Relaxed structures: R-3m RbHoSe2(10-14) on P-4m2 InGaAs2(100) [zincblende (110)]

2 cells of RbHoSe2(10-14) on 3 of InGaAs2(100), with [1-210] along [010]; the film is strained by −1.1% and −3.9% in the plane and +0.9% along its normal. The learned potential PET-MAD placed the film on the substrate, for up to three pairs of terminations. DFT then relaxed up to 6 Å on each side of the interface, with the rest of the substrate held and the rest of the film rigid, and the same atoms of each slab alone.

The interface (36 As, 18 Ga, 12 Ho, 18 In, 12 Rb and 24 Se atoms), relaxed in r2SCAN+rVV10:
120
Lattice="4.1287 0 0 0 17.7871 0 0 0 56" pbc="T T F"
As 4.125 1.472 7
As 4.125 7.401 7
As 4.125 13.33 7
Ga 2.061 2.571 7.768
Ga 2.061 8.5 7.768
Ga 2.061 14.429 7.768
In 0.001 0.029 9.234
In 0.001 5.958 9.234
In 0.001 11.887 9.234
As 2.063 4.346 9.429
As 2.063 10.274 9.429
As 2.063 16.204 9.429
As 0.002 1.565 11.405
As 0.002 7.494 11.405
As 0.002 13.423 11.405
Ga 2.066 2.944 11.471
Ga 2.066 8.873 11.471
Ga 2.066 14.802 11.471
In 0 0 13.506
As 2.064 4.327 13.506
In 0 5.929 13.506
As 2.064 10.256 13.506
In 0 11.858 13.506
As 2.064 16.185 13.506
As 0 1.602 15.57
Ga 2.064 2.965 15.57
As 0 7.531 15.57
Ga 2.064 8.893 15.57
As 0 13.46 15.57
Ga 2.064 14.823 15.57
In 0 0 17.635
As 2.064 4.327 17.635
In 0 5.929 17.635
As 2.064 10.256 17.635
In 0 11.858 17.635
As 2.064 16.185 17.635
As 0 1.602 19.699
Ga 2.064 2.965 19.699
As 0 7.531 19.699
Ga 2.064 8.893 19.699
As 0 13.46 19.699
Ga 2.064 14.823 19.699
In 0 0 21.764
As 2.064 4.327 21.764
In 0 5.929 21.764
As 2.064 10.256 21.764
In 0 11.858 21.764
As 2.064 16.185 21.764
As 0 1.602 23.828
Ga 2.064 2.965 23.828
As 0 7.531 23.828
Ga 2.064 8.893 23.828
As 0 13.46 23.828
Ga 2.064 14.823 23.828
As 2.062 4.429 25.838
As 2.063 16.195 25.806
In 4.127 17.736 25.811
In 4.128 11.83 25.916
In 4.127 6.053 26.024
As 2.063 10.191 25.969
Ga 2.061 2.913 27.734
As 4.125 1.599 27.803
As 4.127 13.567 27.889
Ga 2.063 14.909 27.872
Ga 2.06 8.974 28.182
As 4.125 7.505 28.31
In 4.128 17.584 29.633
As 2.059 3.809 29.954
In 4.123 5.33 29.962
In 4.122 12.041 29.969
As 2.064 16.1 29.989
As 2.058 10.45 30.169
Rb 2.056 7.611 32.101
Se 4.12 13.429 32.324
Se 4.12 5.11 32.775
Ho 2.055 3.119 32.894
Se 4.119 1.151 33.021
Ho 2.056 11.566 32.985
Rb 2.049 16.156 33.125
Se 4.12 9.736 33.405
Se 2.055 3.171 35.739
Se 2.055 12.06 35.77
Ho 4.12 1.272 36.018
Rb 4.12 5.779 36.011
Ho 4.12 10.104 36.135
Rb 4.12 14.557 36.062
Se 2.055 17.137 36.319
Se 2.055 8.232 36.397
Se 4.12 1.424 38.943
Se 4.12 10.318 38.943
Rb 2.055 3.932 39.19
Ho 2.055 8.381 39.187
Rb 2.055 12.826 39.19
Ho 2.055 17.275 39.187
Se 4.118 6.442 39.436
Se 4.118 15.335 39.436
Se 2.056 8.507 42.059
Se 2.056 17.4 42.059
Rb 4.119 2.121 42.305
Ho 4.119 6.57 42.303
Rb 4.119 11.015 42.305
Ho 4.119 15.464 42.303
Se 2.053 4.631 42.552
Se 2.053 13.524 42.552
Se 4.119 6.674 45.216
Se 4.119 15.568 45.216
Ho 2.054 4.782 45.449
Ho 2.054 13.675 45.449
Rb 2.056 0.258 45.514
Rb 2.056 9.151 45.514
Se 4.117 2.806 45.576
Se 4.117 11.7 45.576
Ho 4.117 2.801 48.338
Se 2.054 4.776 48.343
Ho 4.117 11.694 48.338
Se 2.054 13.669 48.343
Se 2.053 1.019 48.89
Se 2.053 9.913 48.89
Rb 4.121 7.306 48.955
Rb 4.121 16.2 48.955

The strained slab of R-3m RbHoSe2(10-14) alone (12 Ho, 12 Rb and 24 Se atoms), relaxed in r2SCAN+rVV10:
48
Lattice="4.1287 0 0 0 17.7871 0 0 0 30.24" pbc="T T F"
Rb 2.056 7.6 6.935
Rb 2.055 16.494 6.935
Se 4.119 4.976 7.021
Se 4.119 13.87 7.02
Se 4.119 1.248 7.569
Ho 2.054 3.207 7.582
Se 4.119 10.141 7.569
Ho 2.054 12.1 7.582
Se 2.054 3.204 10.31
Se 2.055 12.098 10.31
Ho 4.119 1.244 10.449
Rb 4.119 5.767 10.385
Ho 4.119 10.138 10.449
Rb 4.12 14.661 10.383
Se 2.055 8.258 10.675
Se 2.055 17.151 10.676
Se 4.12 1.401 13.321
Se 4.12 10.294 13.321
Rb 2.054 3.909 13.567
Ho 2.054 8.358 13.565
Rb 2.054 12.803 13.567
Ho 2.054 17.251 13.565
Se 4.117 6.418 13.814
Se 4.117 15.312 13.814
Se 2.055 8.483 16.437
Se 2.055 17.377 16.437
Rb 4.119 2.098 16.683
Ho 4.118 6.547 16.681
Rb 4.119 10.991 16.683
Ho 4.118 15.44 16.681
Se 2.053 4.607 16.929
Se 2.053 13.501 16.929
Se 4.119 6.651 19.593
Se 4.119 15.544 19.593
Ho 2.053 4.758 19.827
Ho 2.053 13.652 19.827
Rb 2.055 0.235 19.892
Rb 2.055 9.128 19.892
Se 4.116 2.783 19.954
Se 4.116 11.676 19.954
Ho 4.116 2.777 22.715
Se 2.053 4.753 22.721
Ho 4.116 11.671 22.715
Se 2.053 13.646 22.721
Se 2.052 0.996 23.268
Rb 4.121 7.283 23.333
Se 2.052 9.889 23.268
Rb 4.121 16.176 23.333

The interface (36 As, 18 Ga, 12 Ho, 18 In, 12 Rb and 24 Se atoms), relaxed in r2SCAN+rVV10:
120
Lattice="4.1287 0 0 0 17.7871 0 0 0 56" pbc="T T F"
As 2.058 4.101 7.01
As 2.058 10.031 7.01
As 2.058 15.96 7.01
In 4.123 5.509 7.649
In 4.123 11.438 7.649
In 4.123 17.367 7.649
Ga 2.066 2.978 9.21
Ga 2.066 8.907 9.21
Ga 2.066 14.836 9.21
As 0 1.605 9.257
As 0 7.534 9.257
As 0 13.463 9.257
As 2.065 4.307 11.326
In 0.001 5.923 11.349
As 2.065 10.236 11.326
In 0.001 11.852 11.349
As 2.065 16.165 11.326
In 0.001 17.781 11.349
As 0 1.602 13.398
Ga 2.064 2.965 13.398
As 0 7.531 13.398
Ga 2.064 8.893 13.398
As 0 13.46 13.398
Ga 2.064 14.823 13.398
In 0 0 15.463
As 2.064 4.327 15.463
In 0 5.929 15.463
As 2.064 10.256 15.463
In 0 11.858 15.463
As 2.064 16.185 15.463
As 0 1.602 17.527
Ga 2.064 2.965 17.527
As 0 7.531 17.527
Ga 2.064 8.893 17.527
As 0 13.46 17.527
Ga 2.064 14.823 17.527
In 0 0 19.591
As 2.064 4.327 19.591
In 0 5.929 19.591
As 2.064 10.256 19.591
In 0 11.858 19.591
As 2.064 16.185 19.591
As 0 1.602 21.656
Ga 2.064 2.965 21.656
As 0 7.531 21.656
Ga 2.064 8.893 21.656
As 0 13.46 21.656
Ga 2.064 14.823 21.656
In 0 0 23.72
As 2.064 4.327 23.72
In 0 5.929 23.72
As 2.064 10.256 23.72
In 0 11.858 23.72
As 2.064 16.185 23.72
Ga 2.063 8.806 25.649
Ga 2.064 2.929 25.793
As 4.128 7.496 25.761
As 4.127 13.547 25.764
As 0 1.52 25.886
Ga 2.063 14.913 25.894
As 2.062 10.285 27.562
In 4.126 11.818 27.682
As 2.062 4.413 27.774
In 4.127 5.972 27.887
In 0.001 0.016 28.099
As 2.065 16.102 28.175
Ga 2.058 8.645 29.289
Ga 2.065 3.12 29.844
As 4.122 7.564 29.984
As 0.001 12.87 30.015
Ga 2.066 14.172 29.981
As 0 1.77 30.1
Se 2.067 4.633 31.886
Rb 0.003 16.703 31.902
Se 2.067 14.238 32.61
Ho 0.002 2.867 32.83
Ho 0.004 12.218 32.923
Rb 0.017 7.421 33.142
Se 2.069 10.29 33.135
Se 2.067 1.045 33.375
Se 0.003 3.56 35.602
Se 0.004 12.451 35.744
Rb 2.068 15.093 35.86
Ho 2.068 10.531 36.027
Ho 2.068 1.6 36.086
Rb 2.068 6.027 36.179
Se 0.004 8.599 36.322
Se 0.003 17.531 36.398
Se 2.069 1.823 38.931
Se 2.069 10.716 38.931
Rb 0.003 4.331 39.178
Ho 0.003 8.78 39.175
Rb 0.003 13.224 39.178
Ho 0.003 17.673 39.175
Se 2.066 6.84 39.424
Se 2.066 15.734 39.424
Se 0.004 0.012 42.047
Se 0.004 8.905 42.047
Rb 2.068 2.52 42.294
Ho 2.067 6.969 42.291
Rb 2.068 11.413 42.294
Ho 2.067 15.862 42.291
Se 0.002 5.029 42.54
Se 0.002 13.923 42.54
Se 2.068 7.072 45.204
Se 2.068 15.966 45.204
Ho 0.002 5.18 45.437
Ho 0.002 14.073 45.437
Rb 0.004 0.656 45.502
Rb 0.004 9.55 45.502
Se 2.065 3.204 45.564
Se 2.065 12.098 45.564
Ho 2.065 3.199 48.326
Se 0.002 5.175 48.331
Ho 2.065 12.093 48.326
Se 0.002 14.068 48.331
Se 0.001 1.417 48.878
Rb 2.07 7.705 48.943
Se 0.001 10.311 48.878
Rb 2.07 16.598 48.943
